Relaxed structures: Pb(111) on TaC(110) (rock salt structure)

The metal film is strained to fit the substrate, and the learned potential PET-MAD placed it. DFT then relaxed the substrate's upper half and the film's two nearest planes, with the rest of the film rigid.

The interface (36 C, 32 Pb and 36 Ta atoms), relaxed in r2SCAN+rVV10:
104
Lattice="6.2993 0 0 0 13.3628 0 0 0 30.125" pbc="T T F"
C 0 2.229 5.5
C 3.15 2.229 5.5
C 0 6.683 5.5
C 3.15 6.683 5.5
C 0 11.137 5.5
C 3.15 11.137 5.5
Ta 0 0.002 5.689
Ta 3.15 0.002 5.689
Ta 0 4.457 5.689
Ta 3.15 4.457 5.689
Ta 0 8.911 5.689
Ta 3.15 8.911 5.689
Ta 1.575 2.229 6.974
Ta 4.725 2.229 6.974
Ta 1.575 6.683 6.974
Ta 4.725 6.683 6.974
Ta 1.575 11.138 6.974
Ta 4.725 11.138 6.974
C 1.575 0.002 7.067
C 4.725 0.002 7.067
C 1.575 4.456 7.067
C 4.725 4.456 7.067
C 1.575 8.91 7.067
C 4.725 8.91 7.067
Ta 0 0 8.652
Ta 3.15 0 8.652
C 0 2.227 8.652
C 3.15 2.227 8.652
Ta 0 4.454 8.652
Ta 3.15 4.454 8.652
C 0 6.681 8.652
C 3.15 6.681 8.652
Ta 0 8.909 8.652
Ta 3.15 8.909 8.652
C 0 11.136 8.652
C 3.15 11.136 8.652
C 1.579 0.001 10.223
C 4.719 0.001 10.221
C 1.57 4.456 10.221
C 4.728 4.456 10.223
C 1.574 8.91 10.221
C 4.724 8.909 10.221
Ta 1.573 2.227 10.273
Ta 4.723 2.23 10.273
Ta 1.567 6.685 10.267
Ta 4.729 6.683 10.265
Ta 1.58 11.138 10.266
Ta 4.716 11.135 10.267
Ta 6.297 0.004 11.829
C 3.145 2.229 11.831
C 6.295 2.228 11.831
Ta 3.147 4.452 11.829
C 3.146 6.683 11.814
C 6.296 6.683 11.821
C 3.146 11.136 11.822
C 6.296 11.136 11.815
Ta 6.296 4.46 11.9
Ta 3.147 8.919 11.859
Ta 6.297 8.899 11.861
Ta 3.147 13.358 11.901
Ta 1.572 6.694 13.247
Ta 4.72 6.69 13.249
Ta 4.722 11.124 13.249
Ta 1.569 2.226 13.268
Ta 4.718 2.231 13.268
Ta 1.57 11.128 13.25
C 1.57 0.001 13.365
C 4.722 0.003 13.376
C 1.573 4.453 13.377
C 4.719 4.455 13.366
C 1.572 8.911 13.386
C 4.722 8.908 13.385
Pb 3.142 4.703 15.309
Pb 6.291 13.13 15.307
Pb 3.136 8.102 15.53
Pb 6.285 9.738 15.546
Pb 3.114 1.42 15.843
Pb 6.264 3.052 15.84
Pb 6.269 6.417 15.891
Pb 3.119 11.419 15.891
Pb 5.07 1.407 18.584
Pb 1.92 3.073 18.584
Pb 1.896 6.438 18.574
Pb 5.012 8.067 18.616
Pb 1.864 9.776 18.613
Pb 5.048 11.404 18.573
Pb 4.984 4.74 18.706
Pb 1.835 13.104 18.708
Pb 0.625 1.405 21.492
Pb 3.775 3.075 21.492
Pb 0.625 4.746 21.492
Pb 3.775 6.416 21.492
Pb 0.625 8.086 21.492
Pb 3.775 9.757 21.492
Pb 0.625 11.427 21.492
Pb 3.775 13.097 21.492
Pb 2.725 1.405 24.352
Pb 5.875 3.075 24.352
Pb 2.725 4.746 24.352
Pb 5.875 6.416 24.352
Pb 2.725 8.086 24.352
Pb 5.875 9.757 24.352
Pb 2.725 11.427 24.352
Pb 5.875 13.097 24.352

The strained film alone (32 Pb atoms), relaxed in r2SCAN+rVV10:
32
Lattice="6.2993 0 0 0 13.3628 0 0 0 30.125" pbc="T T F"
Pb 3.017 1.394 15.801
Pb 6.167 3.073 15.799
Pb 3.007 4.744 15.817
Pb 6.155 6.421 15.799
Pb 3.009 8.082 15.761
Pb 6.163 9.755 15.763
Pb 3.005 11.413 15.794
Pb 6.176 13.086 15.795
Pb 5.185 1.407 18.541
Pb 2.037 3.079 18.532
Pb 5.184 4.745 18.542
Pb 2.038 6.419 18.518
Pb 5.189 8.086 18.547
Pb 2.04 9.76 18.549
Pb 5.187 11.428 18.516
Pb 2.033 13.101 18.541
Pb 0.625 1.405 21.492
Pb 3.775 3.075 21.492
Pb 0.625 4.746 21.492
Pb 3.775 6.416 21.492
Pb 0.625 8.086 21.492
Pb 3.775 9.757 21.492
Pb 0.625 11.427 21.492
Pb 3.775 13.097 21.492
Pb 2.725 1.405 24.352
Pb 5.875 3.075 24.352
Pb 2.725 4.746 24.352
Pb 5.875 6.416 24.352
Pb 2.725 8.086 24.352
Pb 5.875 9.757 24.352
Pb 2.725 11.427 24.352
Pb 5.875 13.097 24.352

The substrate's slab alone (36 C and 36 Ta atoms), relaxed in r2SCAN+rVV10:
72
Lattice="6.2993 0 0 0 13.3628 0 0 0 30.125" pbc="T T F"
C 0 2.229 5.5
C 3.15 2.229 5.5
C 0 6.683 5.5
C 3.15 6.683 5.5
C 0 11.137 5.5
C 3.15 11.137 5.5
Ta 0 0.002 5.689
Ta 3.15 0.002 5.689
Ta 0 4.457 5.689
Ta 3.15 4.457 5.689
Ta 0 8.911 5.689
Ta 3.15 8.911 5.689
Ta 1.575 2.229 6.974
Ta 4.725 2.229 6.974
Ta 1.575 6.683 6.974
Ta 4.725 6.683 6.974
Ta 1.575 11.138 6.974
Ta 4.725 11.138 6.974
C 1.575 0.002 7.067
C 4.725 0.002 7.067
C 1.575 4.456 7.067
C 4.725 4.456 7.067
C 1.575 8.91 7.067
C 4.725 8.91 7.067
Ta 0 0 8.652
Ta 3.15 0 8.652
C 0 2.227 8.652
C 3.15 2.227 8.652
Ta 0 4.454 8.652
Ta 3.15 4.454 8.652
C 0 6.681 8.652
C 3.15 6.681 8.652
Ta 0 8.909 8.652
Ta 3.15 8.909 8.652
C 0 11.136 8.652
C 3.15 11.136 8.652
C 1.575 -0.001 10.232
C 4.724 -0.001 10.232
C 1.575 4.454 10.232
C 4.724 4.454 10.232
C 1.575 8.908 10.232
C 4.724 8.908 10.232
Ta 1.575 2.226 10.258
Ta 4.724 2.226 10.258
Ta 1.575 6.681 10.258
Ta 4.724 6.681 10.258
Ta 1.575 11.135 10.258
Ta 4.724 11.135 10.258
C 0 2.227 11.825
C 3.15 2.227 11.825
C 0 6.681 11.825
C 3.15 6.681 11.825
C 0 11.136 11.825
C 3.15 11.136 11.825
Ta 0 0 11.912
Ta 3.15 0 11.912
Ta 0 4.454 11.912
Ta 3.15 4.454 11.912
Ta 0 8.909 11.912
Ta 3.15 8.909 11.912
Ta 1.575 2.227 13.204
Ta 4.724 2.227 13.204
Ta 1.575 6.682 13.204
Ta 4.724 6.682 13.204
Ta 1.575 11.136 13.204
Ta 4.724 11.136 13.204
C 1.575 0 13.394
C 4.724 0 13.394
C 1.575 4.454 13.394
C 4.724 4.454 13.394
C 1.575 8.908 13.394
C 4.724 8.908 13.394

The strained film alone (32 Pb atoms), relaxed in r2SCAN+rVV10:
32
Lattice="6.2993 0 0 0 13.3628 0 0 0 30.125" pbc="T T F"
Pb 3.177 1.397 15.302
Pb 0.027 3.067 15.302
Pb 3.177 4.738 15.302
Pb 0.027 6.408 15.302
Pb 3.177 8.078 15.302
Pb 0.027 9.749 15.302
Pb 3.177 11.419 15.302
Pb 0.027 13.089 15.302
Pb 5.277 1.393 18.047
Pb 2.128 3.063 18.047
Pb 5.277 4.734 18.047
Pb 2.128 6.404 18.047
Pb 5.277 8.074 18.047
Pb 2.128 9.745 18.047
Pb 5.277 11.415 18.047
Pb 2.128 13.085 18.047
Pb 0.672 1.396 21.044
Pb 3.821 3.067 21.044
Pb 0.672 4.737 21.044
Pb 3.821 6.407 21.044
Pb 0.672 8.078 21.044
Pb 3.821 9.748 21.044
Pb 0.672 11.418 21.044
Pb 3.821 13.089 21.044
Pb 2.772 1.396 23.904
Pb 5.921 3.067 23.904
Pb 2.772 4.737 23.904
Pb 5.921 6.407 23.904
Pb 2.772 8.078 23.904
Pb 5.921 9.748 23.904
Pb 2.772 11.419 23.904
Pb 5.921 13.089 23.904
